Relaxed structures from a DFT study of Si(OEt)4 adsorbed on bare Ge(100), with buckled dimers (p(2×2))

They can include metastable forms and reference structures, such as a clean host or a free molecule. Learned potentials proposed many of the starting structures, and made any amorphous part.

A slab (C8Ge56H36O4Si), relaxed in r2SCAN+rVV10 with the first 32 atoms held:
105
Lattice="11.3135 0 0 0 11.3135 0 0 0 34" pbc="T T F"
H 3.683 0.842 5.007
H 9.322 0.855 5
H 4.815 1.974 5.007
H 10.459 1.992 5
H 0.855 3.665 5
H 6.498 3.683 5.007
H 1.992 4.802 5
H 7.63 4.815 5.007
H 3.665 6.511 5
H 9.34 6.498 5.007
H 4.802 7.649 5
H 10.472 7.63 5.007
H 0.842 9.34 5.007
H 6.511 9.322 5
H 1.974 10.472 5.007
H 7.649 10.459 5
Ge 2.828 0 5.938
Ge 8.485 0 5.938
Ge 0 2.828 5.938
Ge 5.657 2.828 5.938
Ge 2.828 5.657 5.938
Ge 8.485 5.657 5.938
Ge 0 8.485 5.938
Ge 5.657 8.485 5.938
Ge 1.414 1.414 7.353
Ge 7.071 1.414 7.353
Ge 4.243 4.243 7.353
Ge 9.899 4.243 7.353
Ge 1.414 7.071 7.353
Ge 7.071 7.071 7.353
Ge 4.243 9.899 7.353
Ge 9.899 9.899 7.353
Ge 11.303 0.012 8.76
Ge 8.526 2.791 8.758
Ge 2.78 2.875 8.762
Ge 0.01 5.652 8.758
Ge 5.649 5.667 8.764
Ge 2.877 8.439 8.759
Ge 8.438 8.527 8.762
Ge 5.66 11.303 8.757
Ge 4.225 1.44 10.076
Ge 7.1 4.23 10.087
Ge 9.881 7.091 10.08
Ge 1.444 9.882 10.072
Ge 9.914 1.401 10.256
Ge 1.389 4.272 10.266
Ge 4.26 7.048 10.27
Ge 7.036 9.915 10.259
Ge 2.826 0.008 11.466
Ge 5.642 2.842 11.453
Ge 8.479 5.685 11.476
Ge 0.004 8.496 11.452
Ge 8.461 0.013 11.696
Ge 11.29 2.851 11.72
Ge 2.826 5.656 11.734
Ge 5.651 8.479 11.736
Ge 1.552 1.469 13.043
Ge 7.074 1.564 13.035
Ge 4.243 4.085 13.04
Ge 9.846 9.763 13.016
Ge 9.709 4.205 13.08
Ge 7.222 7.082 13.057
Ge 1.413 7.221 13.058
Ge 4.067 9.859 13.07
Ge 4.943 0.686 13.826
Ge 10.585 6.351 13.84
Ge 0.647 10.66 13.807
Ge 6.301 5.015 14.046
Ge 3.269 2.386 14.637
Ge 8.926 8.073 14.634
Ge 2.308 8.974 14.647
Ge 8.024 3.218 14.682
H 3.946 6.292 14.854
O 5.603 5.715 15.912
C 4.285 6.372 15.888
H 6.135 8.924 15.923
H 4.441 7.423 16.121
H 3.183 4.665 16.602
H 9.881 4.901 16.557
O 8.05 5.76 16.729
H 2.352 6.225 16.737
C 3.317 5.722 16.84
H 5.44 3.278 16.867
C 6.119 9.351 16.93
H 6.62 10.322 16.875
H 5.081 9.51 17.231
Si 6.545 5.815 17.305
C 9.214 5.22 17.364
H 7.88 8.305 17.579
H 10.153 7.133 17.665
H 7.523 2.292 17.781
C 5.638 3.323 17.944
H 8.935 4.328 17.933
H 3.645 5.825 17.876
C 6.849 8.461 17.91
O 6.196 7.192 18.066
H 6.142 1.255 18.161
C 9.883 6.249 18.246
O 6.162 4.611 18.301
C 6.596 2.23 18.354
H 4.68 3.216 18.459
H 10.791 5.83 18.684
H 6.87 8.915 18.904
H 9.223 6.555 19.061
H 6.826 2.3 19.418

A slab (C8Ge56H36O4Si), relaxed in r2SCAN+rVV10 with the first 32 atoms held:
105
Lattice="11.3135 0 0 0 11.3135 0 0 0 34" pbc="T T F"
H 3.683 0.842 5.007
H 9.322 0.855 5
H 4.815 1.974 5.007
H 10.459 1.992 5
H 0.855 3.665 5
H 6.498 3.683 5.007
H 1.992 4.802 5
H 7.63 4.815 5.007
H 3.665 6.511 5
H 9.34 6.498 5.007
H 4.802 7.649 5
H 10.472 7.63 5.007
H 0.842 9.34 5.007
H 6.511 9.322 5
H 1.974 10.472 5.007
H 7.649 10.459 5
Ge 2.828 0 5.938
Ge 8.485 0 5.938
Ge 0 2.828 5.938
Ge 5.657 2.828 5.938
Ge 2.828 5.657 5.938
Ge 8.485 5.657 5.938
Ge 0 8.485 5.938
Ge 5.657 8.485 5.938
Ge 1.414 1.414 7.353
Ge 7.071 1.414 7.353
Ge 4.243 4.243 7.353
Ge 9.899 4.243 7.353
Ge 1.414 7.071 7.353
Ge 7.071 7.071 7.353
Ge 4.243 9.899 7.353
Ge 9.899 9.899 7.353
Ge 11.304 0.008 8.758
Ge 8.523 2.788 8.758
Ge 2.789 2.871 8.759
Ge 0.014 5.649 8.76
Ge 5.65 5.664 8.763
Ge 2.879 8.434 8.759
Ge 8.439 8.528 8.759
Ge 5.663 11.303 8.763
Ge 4.229 1.442 10.086
Ge 7.09 4.22 10.089
Ge 9.875 7.089 10.075
Ge 1.442 9.874 10.07
Ge 9.912 1.394 10.25
Ge 1.409 4.272 10.262
Ge 4.269 7.047 10.273
Ge 7.038 9.908 10.265
Ge 5.635 2.849 11.48
Ge 8.472 5.677 11.461
Ge 0 8.488 11.452
Ge 2.829 11.31 11.457
Ge 8.463 0.007 11.7
Ge 11.306 2.843 11.687
Ge 2.849 5.651 11.744
Ge 5.658 8.47 11.749
Ge 1.546 1.457 13.015
Ge 7.088 1.569 13.046
Ge 9.744 4.214 13.024
Ge 1.44 7.226 13.048
Ge 9.844 9.753 13.024
Ge 4.253 4.094 13.095
Ge 7.231 7.059 13.069
Ge 4.079 9.873 13.067
Ge 4.947 0.703 13.841
Ge 10.618 6.347 13.813
Ge 0.646 10.654 13.8
Ge 6.348 4.982 14.109
Ge 3.222 2.38 14.637
Ge 8.946 8.047 14.635
Ge 2.313 8.975 14.638
Ge 8.129 3.199 14.66
H 4.428 6.768 15.021
H 6.272 8.312 15.7
C 4.813 6.759 16.043
O 5.769 5.632 16.081
H 5.331 2.783 16.305
H 9.284 5.4 16.326
C 5.474 8.064 16.402
H 4.72 8.853 16.364
H 4 6.507 16.722
H 7.099 1.096 16.791
H 5.497 0.507 17.285
C 5.7 2.637 17.326
C 9.202 5.412 17.42
H 5.892 8.036 17.409
C 6.272 1.251 17.487
Si 6.487 5.206 17.544
O 6.717 3.61 17.594
H 10.153 7.322 17.645
H 11.253 5.936 17.737
H 9.292 4.38 17.769
O 7.909 5.921 17.78
H 4.854 2.799 18.005
C 10.262 6.302 18.016
H 6.64 1.097 18.503
O 5.417 5.76 18.624
H 10.191 6.313 19.105
C 5.67 5.827 20.032
H 6.709 6.127 20.202
H 6.027 3.72 20.332
H 5.023 6.616 20.422
H 4.335 4.21 20.519
C 5.368 4.505 20.705
H 5.513 4.591 21.784

A slab (C8Ge56H36O4Si), relaxed in r2SCAN+rVV10 with the first 32 atoms held:
105
Lattice="11.3135 0 0 0 11.3135 0 0 0 34" pbc="T T F"
H 3.683 0.842 5.007
H 9.322 0.855 5
H 4.815 1.974 5.007
H 10.459 1.992 5
H 0.855 3.665 5
H 6.498 3.683 5.007
H 1.992 4.802 5
H 7.63 4.815 5.007
H 3.665 6.511 5
H 9.34 6.498 5.007
H 4.802 7.649 5
H 10.472 7.63 5.007
H 0.842 9.34 5.007
H 6.511 9.322 5
H 1.974 10.472 5.007
H 7.649 10.459 5
Ge 2.828 0 5.938
Ge 8.485 0 5.938
Ge 0 2.828 5.938
Ge 5.657 2.828 5.938
Ge 2.828 5.657 5.938
Ge 8.485 5.657 5.938
Ge 0 8.485 5.938
Ge 5.657 8.485 5.938
Ge 1.414 1.414 7.353
Ge 7.071 1.414 7.353
Ge 4.243 4.243 7.353
Ge 9.899 4.243 7.353
Ge 1.414 7.071 7.353
Ge 7.071 7.071 7.353
Ge 4.243 9.899 7.353
Ge 9.899 9.899 7.353
Ge 11.304 0.011 8.751
Ge 8.527 2.79 8.761
Ge 2.786 2.875 8.758
Ge 0.006 5.651 8.766
Ge 5.651 5.661 8.762
Ge 2.881 8.433 8.761
Ge 8.439 8.526 8.758
Ge 5.661 11.302 8.763
Ge 4.221 1.442 10.08
Ge 7.086 4.216 10.092
Ge 9.859 7.084 10.087
Ge 1.435 9.877 10.059
Ge 9.927 1.398 10.25
Ge 1.41 4.277 10.264
Ge 4.271 7.038 10.273
Ge 7.04 9.904 10.262
Ge 2.812 0.005 11.448
Ge 0 8.489 11.438
Ge 5.63 2.843 11.479
Ge 8.449 5.673 11.489
Ge 8.477 0.004 11.684
Ge 0.008 2.845 11.701
Ge 5.662 8.461 11.744
Ge 2.847 5.651 11.752
Ge 1.571 1.472 13.048
Ge 7.113 1.564 13.024
Ge 9.752 4.221 13.032
Ge 1.446 7.249 13.034
Ge 9.868 9.769 13.01
Ge 4.074 9.872 13.023
Ge 4.245 4.085 13.1
Ge 7.213 7.067 13.119
Ge 4.984 0.676 13.801
Ge 10.618 6.371 13.797
Ge 0.675 10.659 13.797
Ge 6.314 4.963 14.126
Ge 8.13 3.189 14.641
Ge 8.966 8.074 14.628
Ge 2.346 8.975 14.635
Ge 3.312 2.338 14.655
H 1.516 4.859 15.156
H 5.242 8.382 15.23
O 3.146 5.868 15.828
C 1.913 5.185 16.122
H 6.313 10.445 16.154
O 5.662 5.246 16.3
H 0.748 6.999 16.273
H 6.623 8.012 16.27
C 5.611 8.428 16.262
H 8.296 5.838 16.578
H 2.124 4.289 16.71
H 4.619 10.29 16.68
C 0.93 6.082 16.838
C 5.617 9.852 16.754
H 6.938 3.755 16.894
Si 4.336 6.098 16.886
H 11.294 5.555 16.968
O 4.768 7.637 17.108
C 6.601 4.714 17.287
C 7.762 5.646 17.512
H 1.304 6.362 17.824
H 5.942 9.898 17.796
H 7.44 6.603 17.925
H 6.04 4.527 18.204
H 8.463 5.186 18.213
O 3.895 5.502 18.326
H 3.107 7.838 19.427
H 5.236 6.547 19.523
C 4.269 6.038 19.599
C 3.215 6.993 20.109
H 2.252 6.488 20.2
H 4.386 5.186 20.273
H 3.497 7.375 21.092

The free adsorbate (C8H20O4Si), relaxed in r2SCAN+rVV10:
33
C8H20O4Si
Si 0.074 0.063 -0.181
C 3.48 0.379 0.384
C 2.65 -0.704 -0.272
O 1.501 -0.169 -0.926
H 2.917 0.869 1.18
H 3.776 1.131 -0.349
H 4.383 -0.052 0.82
H 2.346 -1.448 0.474
H 3.232 -1.221 -1.04
C -3.246 -0.532 -0.984
C -2.325 0.637 -1.262
O -0.971 0.215 -1.417
H -4.284 -0.193 -0.95
H -3.155 -1.285 -1.768
H -3.008 -0.993 -0.024
H -2.605 1.13 -2.196
H -2.399 1.378 -0.459
C -0.377 -3.454 1.528
C -0.374 -2.517 0.344
O -0.283 -1.174 0.819
H 0.542 -3.347 2.105
H -1.219 -3.233 2.185
H -0.459 -4.49 1.193
H 0.469 -2.739 -0.321
H -1.291 -2.634 -0.244
C -0.43 3.537 -0.155
C 0.609 2.625 0.464
O 0.06 1.354 0.808
H -1.286 3.649 0.512
H -0.001 4.525 -0.333
H -0.778 3.139 -1.109
H 1.456 2.496 -0.219
H 0.993 3.059 1.39
